Relaxed point defects in ScTi3N4 (R-3m)

Each is one defect in a periodic cell, named by the atoms that it adds and removes. Nearby atoms may have rearranged, and its site needn't be the most stable one. Unless it was free, the lattice is the bulk crystal's, which may come from another functional.

One N vacancy (N47Sc12Ti36), relaxed in r2SCAN:
95
Lattice="9.1008 5.2543 0 0 -10.5087 0 3.0336 -3.5029 -9.9144" pbc="T T T"
Sc 3.03 -8.758 -9.905
Sc 7.584 -6.132 -9.905
Sc 3.037 -3.503 -9.887
Sc 7.583 -0.874 -9.906
N 3.033 -12.262 -8.573
N 4.553 -9.635 -8.577
N 7.587 -9.628 -8.577
N 3.034 -7.005 -8.583
N 6.063 -7.005 -8.574
N 9.1 -7.006 -8.583
N 4.549 -4.378 -8.572
N 7.581 -4.376 -8.577
N 10.615 -4.383 -8.578
N 6.067 -1.752 -8.585
N 9.105 -1.751 -8.577
N 10.62 0.876 -8.571
Ti 3.034 -10.541 -7.372
Ti 6.054 -10.511 -7.365
Ti 4.556 -7.872 -7.366
Ti 7.59 -7.892 -7.367
Ti 10.553 -7.842 -7.401
Ti 3.03 -5.329 -7.402
Ti 6.041 -5.235 -7.373
Ti 9.117 -5.25 -7.369
Ti 4.616 -2.589 -7.402
Ti 7.58 -2.638 -7.366
Ti 10.61 -2.619 -7.365
Ti 9.126 0.014 -7.371
N 3.033 -8.757 -6.171
N 6.068 -8.756 -6.166
N 4.544 -6.126 -6.17
N 7.583 -6.13 -6.171
N 10.617 -6.139 -6.168
N 6.06 -3.499 -6.169
N 9.1 -3.504 -6.164
N 4.55 -0.884 -6.169
N 7.584 -0.875 -6.171
N 10.626 -0.871 -6.17
N 9.109 1.756 -6.17
Ti 4.551 -9.649 -4.97
Ti 3.033 -6.99 -4.956
Ti 6.049 -7 -4.963
Ti 9.112 -7.015 -4.952
Ti 7.57 -4.37 -4.965
Ti 10.619 -4.395 -4.968
Ti 6.054 -1.76 -4.961
Ti 9.115 -1.741 -4.97
Ti 7.598 0.885 -4.968
Ti 4.614 -4.417 -4.903
Ti 3.036 -1.677 -4.903
Ti 10.552 0.839 -4.902
N 3.034 -5.249 -3.752
N 1.521 -2.629 -3.752
N 4.546 -2.63 -3.753
N 3.033 -10.503 -3.742
N 1.515 -7.885 -3.748
N 4.551 -7.885 -3.748
N 7.581 -7.881 -3.748
N 6.073 -5.257 -3.743
N 9.099 -5.251 -3.75
N 7.587 -2.627 -3.748
N 6.068 0.002 -3.748
N 9.095 -0.003 -3.743
Ti 3.039 -8.768 -2.556
Ti 7.578 -6.121 -2.553
Ti 3.031 -3.503 -2.569
Ti 7.597 -0.872 -2.555
Ti 1.527 -6.123 -2.544
Ti 4.543 -6.121 -2.543
Ti 6.051 -3.496 -2.544
Ti 9.102 -3.509 -2.537
Ti 1.512 -0.887 -2.542
Ti 4.546 -0.889 -2.542
Ti 6.071 1.755 -2.539
Ti 9.112 1.753 -2.543
N 1.513 -9.633 -1.339
N 3.035 -7.01 -1.339
N 6.063 -7.01 -1.339
N 1.52 -4.38 -1.333
N 4.546 -4.378 -1.333
N 7.588 -4.377 -1.34
N 3.037 -1.755 -1.336
N 9.101 -1.751 -1.34
N 6.071 -1.747 -1.339
N 4.555 0.877 -1.339
N 7.581 0.876 -1.338
N 9.096 3.508 -1.339
Sc 1.512 -7.879 -0.007
Sc 3.033 -5.253 -0.002
Sc 6.073 -5.26 -0.007
Sc 1.521 -2.624 -0.007
Sc 7.586 -2.629 -0.007
Sc 3.031 0 -0.007
Sc 6.064 0 -0.003
Sc 7.584 2.629 -0.008
